Relaxed point defects in TiSnO3 (R-3)

Each is one defect in a periodic cell, named by the atoms that it adds and removes. Nearby atoms may have rearranged, and its site needn't be the most stable one. Unless it was free, the lattice is the bulk crystal's, which may come from another functional.

One O vacancy (O35Sn12Ti12, charge +2), loosely relaxed in r2SCAN+rVV10:
59
Lattice="5.0615 -8.7667 0 -2.5307 -7.3056 6.8472 -7.5922 -1.4611 -6.8472" pbc="T T T"
O -1.666 -8.846 -4.473
O -6.649 -5.683 -4.467
O -6.897 -2.907 -4.462
O -4.196 -10.111 -4.439
O -4.376 -7.286 -4.439
O -4.14 -4.465 -4.429
Ti -2.576 -10.212 -3.412
Ti -0.085 -8.731 -3.379
Ti -2.51 -4.374 -3.352
Ti -5.082 -8.742 -3.344
Ti -5.058 -5.816 -3.343
Ti -7.573 -4.354 -3.347
O 1.671 -8.903 -2.468
O -0.884 -10.125 -2.358
O -0.713 -7.311 -2.354
O -8.496 -5.771 -2.358
O -3.217 -2.852 -2.382
O -3.284 -11.679 -2.313
O -6.014 -10.101 -2.284
O -3.443 -8.841 -2.301
O -5.83 -7.284 -2.304
O -3.414 -5.711 -2.285
O -0.873 -4.551 -2.326
O -5.958 -4.44 -2.288
Sn 2.539 -7.329 -1.314
Sn -5.085 -11.667 -1.167
Sn 0.05 -11.63 -1.187
Sn -7.662 -7.338 -1.19
Sn -2.517 -7.289 -1.173
Sn 0.203 -3.343 -1.073
Sn -5.128 -14.608 1.23
Sn -7.706 -10.401 1.18
Sn -2.534 -10.237 1.166
Sn 2.543 -10.193 1.222
Sn -5.052 -5.85 1.172
Sn 0.211 -5.806 1.218
O -6.772 -8.715 2.179
O -1.701 -5.772 2.188
O -1.795 -14.623 2.321
O 0.922 -13.062 2.32
O -1.616 -11.804 2.294
O -4.126 -7.475 2.336
O -4.18 -13.046 2.35
O 3.443 -11.758 2.369
O -4.236 -10.208 2.42
O 0.73 -10.208 2.366
O -1.689 -8.753 2.423
O 0.867 -7.402 2.394
Ti -2.397 -7.122 3.143
Ti -5.269 -8.785 3.163
Ti -2.524 -13.161 3.304
Ti 2.54 -13.044 3.441
Ti 0.009 -11.719 3.355
Ti -0.019 -8.792 3.479
O 1.808 -14.672 4.354
O -0.918 -13.022 4.477
O 1.632 -11.795 4.498
O -0.699 -10.297 4.531
O -1.011 -7.412 4.457

One Ti vacancy (O36Sn12Ti11, charge -4), loosely relaxed in r2SCAN+rVV10:
59
Lattice="5.0615 -8.7667 0 -2.5307 -7.3056 6.8472 -7.5922 -1.4611 -6.8472" pbc="T T T"
O -4.286 -10.152 -4.625
O -1.609 -8.734 -4.59
O -6.779 -2.987 -4.634
O -4.292 -7.313 -4.477
O -6.701 -5.767 -4.502
O -4.153 -4.509 -4.515
Ti -4.766 -8.914 -3.404
Ti -0.282 -8.923 -3.402
Ti -5.153 -5.907 -3.436
Ti -2.558 -4.392 -3.429
Ti -7.565 -4.075 -3.442
O -5.927 -10.162 -2.361
O 1.656 -8.817 -2.372
O -5.812 -7.325 -2.372
O -8.474 -5.788 -2.395
O -5.957 -4.46 -2.375
O -0.903 -4.479 -2.357
O -0.769 -7.31 -2.34
O -3.442 -5.711 -2.336
O -3.254 -2.924 -2.337
O -3.349 -11.79 -2.247
O -0.761 -10.161 -2.188
O -3.454 -8.738 -2.186
Sn 0.006 -2.933 -1.255
Sn -5.066 -11.713 -1.178
Sn 0.007 -11.736 -1.174
Sn -7.564 -7.284 -1.25
Sn 2.528 -7.296 -1.245
Sn -2.554 -7.234 -1.165
Sn -5.079 -14.604 1.175
Sn -7.566 -10.252 1.171
Sn -2.557 -10.239 1.24
Sn 2.536 -10.237 1.163
Sn -5.075 -5.857 1.248
Sn 0.029 -5.845 1.24
O -4.15 -13.043 2.336
O -1.638 -11.798 2.347
O 3.421 -11.768 2.333
O 0.722 -10.228 2.331
O -4.154 -7.432 2.334
O -1.803 -5.855 2.335
O -1.757 -14.604 2.401
O 0.898 -13.068 2.352
O -4.338 -10.209 2.366
O -6.723 -8.693 2.367
O -1.627 -8.686 2.352
O 0.876 -7.379 2.373
Ti -2.536 -13.226 3.41
Ti 2.62 -13.118 3.434
Ti 0 -11.692 3.41
Ti 0.081 -8.714 3.398
Ti -2.529 -7.325 3.419
Ti -5.146 -8.716 3.455
O 1.792 -14.624 4.471
O -0.909 -13.023 4.519
O 1.622 -11.802 4.493
O -0.729 -10.235 4.476
O -3.431 -8.667 4.499
O -0.907 -7.412 4.505

One Sn vacancy (O36Sn11Ti12, charge -2), loosely relaxed in r2SCAN+rVV10:
59
Lattice="5.0615 -8.7667 0 -2.5307 -7.3056 6.8472 -7.5922 -1.4611 -6.8472" pbc="T T T"
O -4.221 -4.519 -4.489
O -4.144 -10.129 -4.442
O -1.65 -8.888 -4.435
O -4.323 -7.31 -4.419
O -6.703 -5.761 -4.435
O -6.857 -2.923 -4.435
Ti -2.513 -4.341 -3.516
Ti -2.525 -10.225 -3.353
Ti -7.586 -4.399 -3.378
Ti -5.075 -8.795 -3.342
Ti 0.016 -8.751 -3.327
Ti -5.039 -5.852 -3.347
O -0.873 -4.437 -2.477
O -3.235 -2.926 -2.354
O -3.274 -11.698 -2.299
O -5.979 -10.123 -2.321
O -0.893 -10.135 -2.282
O -3.427 -8.864 -2.277
O 1.637 -8.863 -2.342
O -5.815 -7.321 -2.294
O -0.729 -7.296 -2.341
O -8.492 -5.746 -2.286
O -3.431 -5.722 -2.318
O -5.95 -4.469 -2.298
Sn 2.515 -7.277 -1.252
Sn -0.008 -2.905 -1.329
Sn -5.096 -11.685 -1.188
Sn 0.064 -11.683 -1.179
Sn -7.637 -7.355 -1.195
Sn -2.507 -7.266 -1.195
Sn -7.612 -10.24 1.245
Sn 2.604 -10.234 1.248
Sn -5.089 -5.804 1.196
Sn 0.012 -5.828 1.248
Sn -5.096 -14.689 1.26
O -1.515 -11.986 2.225
O -4.564 -10.232 2.243
O -1.514 -8.463 2.241
O -1.817 -14.665 2.332
O -4.208 -13.115 2.333
O 0.959 -13.065 2.326
O 0.808 -10.212 2.34
O 0.958 -7.371 2.348
O -4.198 -7.343 2.319
O 3.453 -11.774 2.404
O -6.762 -8.674 2.36
O -1.773 -5.777 2.371
Ti -2.504 -13.113 3.284
Ti -0.04 -11.693 3.307
Ti -5.056 -8.808 3.287
Ti -0.053 -8.745 3.309
Ti -2.508 -7.326 3.307
Ti 2.503 -13.139 3.509
O -0.783 -10.229 4.361
O -3.41 -8.702 4.36
O 1.799 -14.617 4.499
O -0.904 -13.039 4.465
O 1.606 -11.776 4.513
O -0.918 -7.414 4.496

One interstitial O atom (O37Sn12Ti12, charge -2), loosely relaxed in r2SCAN+rVV10:
61
Lattice="5.0615 -8.7667 0 -2.5307 -7.3056 6.8472 -7.5922 -1.4611 -6.8472" pbc="T T T"
O -4.231 -4.502 -4.613
O -6.715 -5.723 -4.514
O -6.903 -2.91 -4.459
O -4.187 -10.153 -4.429
O -1.7 -8.857 -4.44
O -4.356 -7.333 -4.418
Ti -2.56 -4.339 -3.633
Ti -0.059 -8.724 -3.399
Ti -5.087 -5.848 -3.433
Ti -7.597 -4.367 -3.414
Ti -2.602 -10.184 -3.293
Ti -5.087 -8.807 -3.272
O -0.878 -4.338 -2.703
O -3.279 -2.909 -2.5
O 1.592 -8.835 -2.395
O -0.731 -7.194 -2.404
O -3.419 -5.608 -2.42
O -3.266 -11.725 -2.28
O -0.876 -10.119 -2.333
O -3.503 -8.975 -2.255
O -5.841 -7.271 -2.318
O -8.498 -5.739 -2.324
O -5.956 -4.462 -2.347
O -5.997 -10.166 -2.176
Sn 0.076 -11.686 -1.26
Sn -7.634 -7.271 -1.181
Sn 2.457 -7.293 -1.226
Sn -5.069 -11.755 -1.145
Sn -0.284 -3.12 -1.106
Sn -2.304 -6.67 -0.987
O -1.394 -4.886 -0.241
Sn -5.161 -14.707 1.221
Sn -7.715 -10.196 1.186
Sn -2.472 -10.164 1.165
Sn -5.036 -5.812 1.175
Sn -0.009 -5.847 1.156
Sn 2.524 -10.218 1.265
O -4.198 -13.073 2.195
O -1.554 -11.809 2.217
O -4.407 -10.143 2.152
O -1.819 -14.614 2.263
O 0.928 -13.087 2.347
O -6.773 -8.619 2.304
O -4.158 -7.357 2.311
O 3.402 -11.768 2.401
O 0.757 -10.236 2.415
O -1.642 -8.699 2.416
O -1.75 -5.88 2.432
O 0.925 -7.533 2.505
Ti -2.534 -13.119 3.242
Ti -5.103 -8.712 3.298
Ti 2.527 -13.189 3.397
Ti -0.004 -11.681 3.489
Ti -0.01 -8.795 3.511
Ti -2.55 -7.345 3.516
O -0.953 -13.078 4.44
O 1.768 -14.63 4.515
O 1.615 -11.833 4.541
O -0.75 -10.319 4.527
O -3.542 -8.675 4.454
O -0.944 -7.425 4.594

One interstitial O atom (O37Sn12Ti12, charge -1, atomic moments summing to 0.8 μB), loosely relaxed in r2SCAN+rVV10:
61
Lattice="5.0615 -8.7667 0 -2.5307 -7.3056 6.8472 -7.5922 -1.4611 -6.8472" pbc="T T T"
O -4.231 -4.501 -4.565
O -4.204 -10.14 -4.453
O -1.698 -8.862 -4.471
O -6.714 -5.728 -4.494
O -6.912 -2.918 -4.454
O -4.365 -7.317 -4.424
Ti -2.55 -4.336 -3.594
Ti -0.051 -8.735 -3.425
Ti -5.058 -5.841 -3.385
Ti -7.611 -4.359 -3.375
Ti -2.597 -10.184 -3.341
Ti -5.065 -8.788 -3.29
O -0.883 -4.362 -2.665
O -3.282 -2.914 -2.467
O -0.896 -10.11 -2.351
O 1.588 -8.838 -2.391
O -0.726 -7.22 -2.434
O -3.4 -5.635 -2.382
O -3.287 -11.708 -2.29
O -3.506 -8.949 -2.288
O -5.855 -7.279 -2.322
O -8.509 -5.741 -2.303
O -5.963 -4.463 -2.324
O -6.017 -10.139 -2.246
Sn -5.102 -11.71 -1.162
Sn 0.053 -11.659 -1.244
Sn 2.405 -7.261 -1.234
Sn -0.145 -3.115 -1.158
Sn -7.63 -7.281 -1.148
Sn -2.252 -6.799 -1.01
O -1.046 -5.162 -0.251
Sn -5.172 -14.693 1.206
Sn -7.707 -10.221 1.2
Sn 2.533 -10.227 1.249
Sn -2.509 -10.141 1.151
Sn -5.02 -5.828 1.17
Sn -0.016 -5.842 1.37
O -1.811 -14.615 2.25
O -4.213 -13.069 2.2
O -1.583 -11.793 2.2
O -4.407 -10.15 2.182
O 0.923 -13.067 2.346
O -6.763 -8.64 2.304
O -4.167 -7.36 2.341
O 3.405 -11.782 2.404
O 0.74 -10.208 2.388
O -1.656 -8.66 2.391
O 0.876 -7.457 2.424
O -1.781 -5.86 2.452
Ti -2.548 -13.121 3.213
Ti -5.111 -8.727 3.323
Ti 2.506 -13.156 3.445
Ti -0.021 -11.678 3.429
Ti -0.041 -8.78 3.475
Ti -2.582 -7.341 3.547
O -0.963 -13.049 4.408
O 1.733 -14.617 4.542
O 1.588 -11.799 4.529
O -0.784 -10.288 4.487
O -3.516 -8.694 4.466
O -0.944 -7.408 4.58

One interstitial Ti atom (O36Sn12Ti13, charge +4), loosely relaxed in r2SCAN+rVV10:
61
Lattice="5.0615 -8.7667 0 -2.5307 -7.3056 6.8472 -7.5922 -1.4611 -6.8472" pbc="T T T"
O -4.152 -10.137 -4.518
O -1.62 -8.883 -4.464
O -4.323 -7.286 -4.488
O -6.681 -5.746 -4.467
O -4.253 -4.324 -4.525
O -6.668 -2.918 -4.526
Ti -7.685 -4.432 -3.455
Ti -2.615 -10.157 -3.427
Ti -5.119 -8.796 -3.411
Ti 0.011 -8.667 -3.417
Ti -5.072 -5.944 -3.432
Ti -2.442 -4.452 -3.428
Ti -5.058 -2.918 -3.435
O -3.252 -11.69 -2.406
O 1.621 -8.864 -2.385
O -0.737 -7.324 -2.364
O -8.471 -5.73 -2.353
O -3.44 -5.724 -2.391
O -0.809 -10.287 -2.334
O -5.961 -10.125 -2.347
O -3.417 -8.869 -2.346
O -5.796 -7.294 -2.337
O -0.909 -4.473 -2.334
O -5.875 -4.305 -2.336
O -3.456 -2.926 -2.333
Sn -5.016 -11.701 -1.229
Sn -7.62 -7.285 -1.192
Sn -2.555 -7.263 -1.198
Sn 2.527 -7.304 -1.2
Sn 0.017 -2.916 -1.194
Sn -0.045 -11.647 -0.663
Sn -7.563 -10.289 0.643
Sn -5.035 -14.651 1.192
Sn -2.57 -10.212 1.227
Sn 2.515 -10.234 1.186
Sn -5.028 -5.865 1.194
Sn 0.006 -5.845 1.193
O -1.793 -14.62 2.334
O -4.172 -13.046 2.34
O 0.902 -13.045 2.33
O -1.626 -11.789 2.346
O 3.448 -11.779 2.316
O 0.726 -10.224 2.345
O -6.776 -8.841 2.327
O 0.909 -7.407 2.349
O -4.335 -10.223 2.401
O -1.647 -8.675 2.362
O -4.176 -7.418 2.352
O -1.796 -5.847 2.36
Ti 2.473 -13.173 3.407
Ti -2.468 -13.12 3.405
Ti -0.016 -8.78 3.393
Ti -2.469 -7.282 3.439
Ti 0.022 -11.672 3.453
Ti -4.966 -8.716 3.45
O 1.802 -14.607 4.487
O -0.908 -13.046 4.495
O 1.652 -11.778 4.484
O -0.721 -10.23 4.501
O -3.446 -8.676 4.528
O -0.898 -7.41 4.518

One interstitial Ti atom (O36Sn12Ti13, charge +3, atomic moments summing to 0.9 μB), loosely relaxed in r2SCAN+rVV10:
61
Lattice="5.0615 -8.7667 0 -2.5307 -7.3056 6.8472 -7.5922 -1.4611 -6.8472" pbc="T T T"
O -4.153 -10.143 -4.52
O -1.615 -8.883 -4.474
O -4.32 -7.297 -4.499
O -6.69 -5.753 -4.496
O -4.236 -4.371 -4.534
O -6.718 -2.922 -4.532
Ti -5.072 -5.931 -3.451
Ti -2.594 -10.176 -3.436
Ti -5.094 -8.795 -3.413
Ti 0.014 -8.679 -3.4
Ti -7.665 -4.436 -3.437
Ti -2.465 -4.432 -3.419
Ti -5.058 -2.918 -3.436
O -3.251 -11.696 -2.386
O -5.962 -10.128 -2.355
O -3.424 -8.868 -2.352
O 1.631 -8.856 -2.353
O -0.739 -7.312 -2.352
O -8.475 -5.744 -2.352
O -3.444 -5.725 -2.379
O -5.898 -4.349 -2.361
O -0.823 -10.243 -2.325
O -5.795 -7.3 -2.35
O -0.908 -4.467 -2.332
O -3.407 -2.922 -2.326
Sn -5.022 -11.695 -1.231
Sn -7.604 -7.294 -1.197
Sn -2.562 -7.269 -1.206
Sn 2.533 -7.298 -1.19
Sn 0.009 -2.91 -1.209
Sn 0 -11.607 -0.722
Sn -7.602 -10.331 0.701
Sn -5.027 -14.646 1.2
Sn -2.566 -10.22 1.229
Sn 2.523 -10.241 1.201
Sn -5.046 -5.855 1.197
Sn 0 -5.85 1.184
O -1.795 -14.614 2.346
O -4.165 -13.047 2.346
O 0.9 -13.046 2.332
O 3.442 -11.784 2.326
O 0.727 -10.227 2.344
O 0.904 -7.405 2.346
O -1.627 -11.787 2.353
O -4.338 -10.218 2.382
O -6.748 -8.792 2.354
O -1.645 -8.673 2.356
O -4.174 -7.403 2.351
O -1.797 -5.846 2.359
Ti 2.481 -13.168 3.401
Ti -2.495 -13.121 3.409
Ti -0.007 -8.775 3.381
Ti -4.986 -8.712 3.433
Ti -2.477 -7.286 3.446
Ti 0.011 -11.679 3.463
O 1.802 -14.607 4.488
O -0.902 -13.048 4.498
O 1.649 -11.78 4.488
O -0.724 -10.228 4.5
O -3.439 -8.671 4.519
O -0.896 -7.41 4.515

One interstitial Sn atom (O36Sn13Ti12, charge +4), loosely relaxed in r2SCAN+rVV10:
61
Lattice="5.0615 -8.7667 0 -2.5307 -7.3056 6.8472 -7.5922 -1.4611 -6.8472" pbc="T T T"
O -6.782 -5.706 -4.597
O -6.895 -3.012 -4.558
O -4.19 -10.154 -4.452
O -1.641 -8.921 -4.543
O -4.381 -7.309 -4.528
O -4.185 -4.464 -4.532
Ti -2.556 -10.161 -3.464
Ti -5.038 -5.874 -3.488
Ti -2.566 -4.403 -3.481
Ti -5.061 -8.756 -3.352
Ti -0.011 -8.796 -3.396
Ti -7.595 -4.366 -2.999
O -0.886 -10.211 -2.441
O 1.61 -8.893 -2.367
O -3.412 -8.834 -2.369
O -5.872 -7.282 -2.431
O -0.744 -7.349 -2.412
O -3.47 -5.769 -2.422
O -3.238 -2.94 -2.384
O -5.974 -10.091 -2.288
O -8.519 -5.763 -2.253
O -0.976 -4.623 -2.275
O -5.929 -4.488 -2.273
O -3.282 -11.654 -2.241
Sn -5.147 -11.685 -1.152
Sn 0.081 -11.637 -1.185
Sn 2.503 -7.316 -1.231
Sn -2.508 -7.25 -1.224
Sn -7.585 -7.36 -1.148
Sn -0.059 -2.912 0.968
Sn -5.076 -14.64 1.166
Sn -7.432 -10.156 1.163
Sn -2.498 -10.223 1.177
Sn 2.306 -10.044 1.22
Sn -0.007 -6.102 1.18
Sn -5.03 -5.911 1.166
O -1.792 -14.635 2.301
O -4.172 -13.066 2.307
O 0.923 -13.063 2.324
O 3.477 -11.752 2.297
O -6.63 -8.658 2.284
O 0.913 -7.519 2.334
O -1.676 -11.729 2.432
O -4.234 -10.239 2.426
O 0.65 -10.226 2.386
O -4.129 -7.426 2.355
O -1.746 -5.851 2.371
O -1.662 -8.736 2.466
Ti -2.524 -13.232 3.301
Ti 2.5 -13.178 3.42
Ti 0.014 -11.775 3.413
Ti -5.08 -8.763 3.387
Ti -2.514 -7.277 3.411
Ti -0.001 -8.751 3.491
O 1.669 -11.768 4.438
O 1.784 -14.595 4.463
O -0.909 -13.082 4.464
O -0.911 -7.406 4.529
O -0.651 -10.275 4.63
O -3.468 -8.594 4.609
Sn -2.57 -10.283 5.058

One interstitial Sn atom (O36Sn13Ti12, charge +2), loosely relaxed in r2SCAN+rVV10:
61
Lattice="5.0615 -8.7667 0 -2.5307 -7.3056 6.8472 -7.5922 -1.4611 -6.8472" pbc="T T T"
O -4.111 -10.065 -4.46
O -1.61 -8.865 -4.456
O -4.301 -7.293 -4.45
O -6.66 -5.758 -4.479
O -4.134 -4.471 -4.499
O -6.845 -2.914 -4.499
Ti -2.481 -4.372 -3.455
Ti -2.506 -10.223 -3.407
Ti 0.018 -8.778 -3.387
Ti -5 -5.821 -3.419
Ti -7.519 -4.362 -3.44
Ti -5.006 -8.727 -3.308
O -3.287 -11.714 -2.4
O 1.667 -8.857 -2.354
O -0.849 -4.463 -2.374
O -5.944 -4.446 -2.36
O -3.215 -2.911 -2.37
O -5.956 -10.096 -2.302
O -0.868 -10.139 -2.331
O -3.388 -8.868 -2.28
O -5.77 -7.283 -2.318
O -0.682 -7.294 -2.336
O -8.442 -5.723 -2.293
O -3.393 -5.716 -2.344
Sn 0.043 -11.671 -1.226
Sn -5.03 -11.641 -1.173
Sn -7.56 -7.33 -1.176
Sn -2.474 -7.281 -1.214
Sn 2.524 -7.293 -1.223
Sn 0.038 -2.884 -1.249
Sn -2.476 -4.359 0.692
Sn -5.041 -14.64 1.228
Sn -7.566 -10.222 1.203
Sn -2.5 -10.227 1.174
Sn 2.554 -10.006 1.224
Sn -5.183 -5.948 1.197
Sn 0.24 -5.907 1.221
O -1.816 -14.619 2.347
O -4.134 -13.057 2.341
O 1.023 -13.06 2.267
O -1.583 -11.798 2.303
O 3.401 -11.834 2.279
O -4.29 -10.21 2.333
O -6.666 -8.655 2.34
O -1.577 -8.64 2.302
O -4.14 -7.385 2.32
O -1.77 -5.735 2.275
O 0.797 -10.197 2.361
O 1.001 -7.442 2.35
Ti -2.502 -7.331 3.35
Ti -2.515 -13.142 3.408
Ti 0.008 -11.668 3.362
Ti -5.054 -8.764 3.402
Ti 0.04 -8.741 3.427
Ti 2.565 -13.126 3.704
O -0.827 -13.059 4.42
O -0.72 -10.236 4.44
O -3.372 -8.642 4.442
O -0.869 -7.338 4.425
O 1.823 -14.627 4.506
O 1.632 -11.76 4.54

One interstitial Sn atom (O36Sn13Ti12, charge +3, atomic moments summing to 0.8 μB), loosely relaxed in r2SCAN+rVV10:
61
Lattice="5.0615 -8.7667 0 -2.5307 -7.3056 6.8472 -7.5922 -1.4611 -6.8472" pbc="T T T"
O -4.22 -4.488 -4.553
O -1.654 -8.942 -4.484
O -4.403 -7.313 -4.498
O -6.796 -5.651 -4.528
O -4.158 -10.147 -4.389
O -6.843 -2.971 -4.271
Ti -2.559 -4.422 -3.58
Ti 0.012 -8.792 -3.431
Ti -5.07 -5.865 -3.435
Ti -2.53 -10.157 -3.314
Ti -5.07 -8.76 -3.35
Ti -2.555 -13.117 -2.891
O -0.724 -7.329 -2.458
O -0.986 -4.671 -2.452
O 1.643 -8.893 -2.391
O -5.89 -7.285 -2.406
O -3.462 -5.761 -2.448
O -3.212 -2.965 -2.423
O -6.001 -10.102 -2.298
O -0.87 -10.132 -2.322
O -3.437 -8.803 -2.295
O -8.538 -5.785 -2.181
O -5.926 -4.511 -2.185
O -3.312 -11.644 -2.105
Sn 2.478 -7.284 -1.277
Sn 0.147 -11.629 -1.174
Sn -2.462 -7.201 -1.243
Sn -5.248 -11.694 -1.139
Sn -7.602 -7.416 -1.136
Sn -2.504 -10.196 1.128
Sn -5.01 -5.91 1.143
Sn -0.021 -2.717 1.079
Sn -5.13 -14.733 1.165
Sn -7.449 -10.165 1.185
Sn 2.378 -10.015 1.243
Sn 0.023 -6.015 1.214
O -1.79 -14.681 2.248
O -4.198 -13.105 2.191
O 0.954 -13.071 2.293
O -1.651 -11.772 2.292
O -4.294 -10.248 2.309
O 0.676 -10.22 2.328
O -6.649 -8.68 2.304
O 0.931 -7.497 2.331
O -4.125 -7.433 2.313
O 3.505 -11.717 2.443
O -1.632 -8.687 2.365
O -1.733 -5.835 2.384
Ti -2.545 -13.229 3.213
Ti 0.003 -11.77 3.33
Ti 2.509 -13.178 3.446
Ti -5.047 -8.782 3.389
Ti -2.517 -7.295 3.374
Ti -0.021 -8.767 3.457
O -0.928 -13.078 4.379
O 1.622 -11.787 4.446
O 1.774 -14.617 4.458
O -0.68 -10.284 4.506
O -3.428 -8.675 4.497
O -0.921 -7.431 4.508
Sn -2.578 -10.388 5.14

O in place of one Ti atom (O37Sn12Ti11, charge -2), loosely relaxed in r2SCAN+rVV10:
60
Lattice="5.0615 -8.7667 0 -2.5307 -7.3056 6.8472 -7.5922 -1.4611 -6.8472" pbc="T T T"
O -4.173 -10.043 -4.739
O -6.722 -2.967 -4.638
O -1.564 -8.728 -4.498
O -4.263 -7.272 -4.486
O -6.685 -5.743 -4.504
O -4.114 -4.474 -4.5
Ti -5.111 -5.851 -3.488
Ti -7.559 -4.039 -3.48
Ti -4.771 -8.831 -3.366
Ti -2.507 -4.382 -3.389
Ti -0.253 -8.909 -3.3
O -5.873 -10.161 -2.386
O -5.764 -7.325 -2.407
O -8.425 -5.755 -2.359
O -5.939 -4.446 -2.358
O -3.319 -11.733 -2.301
O -3.436 -5.693 -2.319
O -0.887 -4.481 -2.292
O -3.226 -2.926 -2.297
O 1.711 -8.843 -2.198
O -3.434 -8.727 -2.2
O -0.753 -7.302 -2.247
O -0.753 -10.149 -2.069
Sn 0.042 -11.762 -1.232
Sn -4.975 -11.653 -1.173
Sn -7.486 -7.262 -1.243
Sn -0.012 -2.928 -1.176
Sn 2.587 -7.311 -1.089
Sn -2.568 -7.22 -1.15
O 2.85 -8.948 0.854
Sn 2.094 -10.929 1.055
Sn -5.012 -14.609 1.232
Sn -7.49 -10.187 1.214
Sn -2.505 -10.269 1.322
Sn -5.045 -5.786 1.343
Sn 0.018 -5.826 1.264
O -4.11 -13.039 2.382
O 0.958 -12.968 2.38
O 3.417 -11.794 2.352
O 0.686 -10.266 2.399
O -4.289 -10.185 2.427
O -1.607 -8.68 2.408
O -4.149 -7.369 2.42
O 0.907 -7.373 2.369
O -1.788 -5.846 2.402
O -1.715 -14.623 2.496
O -1.617 -11.809 2.459
O -6.69 -8.668 2.468
Ti 0.121 -8.689 3.394
Ti -2.518 -13.235 3.476
Ti -5.102 -8.677 3.52
Ti -2.487 -7.319 3.489
Ti 2.637 -13.143 3.554
Ti -0.019 -11.681 3.614
O -0.847 -7.386 4.531
O 1.831 -14.61 4.566
O -0.885 -13.044 4.61
O 1.654 -11.786 4.593
O -0.718 -10.205 4.585
O -3.39 -8.656 4.565

O in place of one Ti atom (O37Sn12Ti11, charge -4), loosely relaxed in r2SCAN+rVV10:
60
Lattice="5.0615 -8.7667 0 -2.5307 -7.3056 6.8472 -7.5922 -1.4611 -6.8472" pbc="T T T"
O -4.279 -10.196 -4.693
O -1.628 -8.778 -4.559
O -4.153 -4.518 -4.598
O -6.788 -2.998 -4.623
O -4.293 -7.353 -4.54
O -6.678 -5.766 -4.516
Ti -2.542 -4.376 -3.589
Ti -4.827 -8.967 -3.51
Ti -5.116 -5.936 -3.463
Ti -0.312 -8.943 -3.354
Ti -7.55 -4.115 -3.439
O -5.94 -10.213 -2.41
O 1.673 -8.848 -2.409
O -5.783 -7.375 -2.439
O -8.456 -5.842 -2.417
O -3.427 -5.705 -2.448
O -5.929 -4.506 -2.389
O -0.918 -4.527 -2.414
O -3.213 -2.942 -2.437
O -3.44 -8.939 -2.265
O -0.781 -7.301 -2.323
O -3.345 -11.855 -2.24
O -0.733 -10.215 -2.169
Sn -7.529 -7.354 -1.307
Sn 2.555 -7.328 -1.283
Sn -0.013 -2.972 -1.327
Sn -5.073 -11.752 -1.216
Sn 0.09 -11.795 -1.216
Sn -2.313 -6.641 -0.975
O -3.46 -8.398 -0.922
Sn -2.515 -10.275 1.104
Sn 2.541 -10.324 1.132
Sn -7.602 -10.24 1.15
Sn -5.054 -14.66 1.163
Sn -5.098 -5.878 1.193
Sn 0.122 -5.858 1.224
O -4.127 -13.066 2.252
O 0.919 -13.117 2.31
O -1.612 -11.859 2.318
O 3.443 -11.805 2.316
O 0.736 -10.285 2.287
O -4.313 -10.221 2.252
O -6.748 -8.7 2.346
O -1.609 -8.709 2.255
O -4.144 -7.438 2.261
O 0.915 -7.437 2.343
O -1.739 -5.886 2.306
O -1.774 -14.66 2.379
Ti -2.52 -13.259 3.349
Ti -2.509 -7.36 3.349
Ti 2.647 -13.172 3.4
Ti 0.017 -11.76 3.366
Ti 0.071 -8.79 3.354
Ti -5.145 -8.716 3.369
O 1.808 -14.673 4.415
O -0.732 -10.277 4.422
O -3.414 -8.705 4.414
O -0.9 -7.47 4.447
O -0.898 -13.069 4.485
O 1.633 -11.858 4.461

O in place of one Ti atom (O37Sn12Ti11, charge -6), loosely relaxed in r2SCAN+rVV10:
60
Lattice="5.0615 -8.7667 0 -2.5307 -7.3056 6.8472 -7.5922 -1.4611 -6.8472" pbc="T T T"
O -4.455 -10.168 -4.727
O -6.677 -5.73 -4.619
O -4.108 -4.511 -4.552
O -6.739 -2.938 -4.571
O -4.15 -7.353 -4.502
Ti -5.127 -5.951 -3.556
Ti -0.791 -9.017 -3.511
O -2.577 -9.117 -3.36
Ti -2.524 -4.401 -3.407
Ti -7.548 -4.102 -3.45
Ti -4.391 -8.947 -3.317
O -5.824 -7.419 -2.673
O -5.884 -10.167 -2.524
O -0.9 -7.386 -2.391
O -8.426 -5.829 -2.408
O -3.474 -5.745 -2.354
O -5.952 -4.551 -2.409
O -3.333 -11.797 -2.27
O -0.896 -4.519 -2.309
O -3.229 -2.97 -2.277
O -0.609 -10.225 -2.118
O 1.829 -8.821 -2.135
O -3.978 -8.657 -1.392
Sn -7.414 -7.359 -1.335
Sn 0.057 -2.958 -1.254
Sn 0.015 -11.846 -1.162
Sn -5.057 -11.601 -1.224
Sn 2.634 -7.22 -1.124
Sn -2.641 -7.198 -1.032
Sn -5.029 -14.466 1.02
Sn -0.111 -5.755 1.133
Sn 2.5 -10.328 1.153
Sn -7.522 -10.208 1.209
Sn -2.609 -10.324 1.28
Sn -5.085 -5.89 1.315
O -3.759 -15.954 1.472
O 0.67 -7.411 2.076
O -4.101 -13.029 2.343
O 3.446 -11.809 2.346
O 0.67 -10.293 2.271
O -1.857 -5.868 2.338
O 0.896 -13.105 2.414
O -1.639 -11.864 2.406
O -4.355 -10.207 2.433
O -1.701 -8.747 2.356
O -4.201 -7.439 2.422
O -1.698 -14.657 2.533
O -6.794 -8.705 2.475
Ti 0.154 -8.675 3.243
Ti -2.521 -13.319 3.463
Ti 2.624 -13.158 3.476
Ti -0.014 -11.698 3.456
Ti -2.531 -7.402 3.452
Ti -5.262 -8.664 3.568
O -0.851 -7.434 4.429
O 1.862 -14.636 4.548
O 1.647 -11.786 4.498
O -0.698 -10.226 4.463
O -3.395 -8.699 4.544
O -0.906 -13.029 4.601
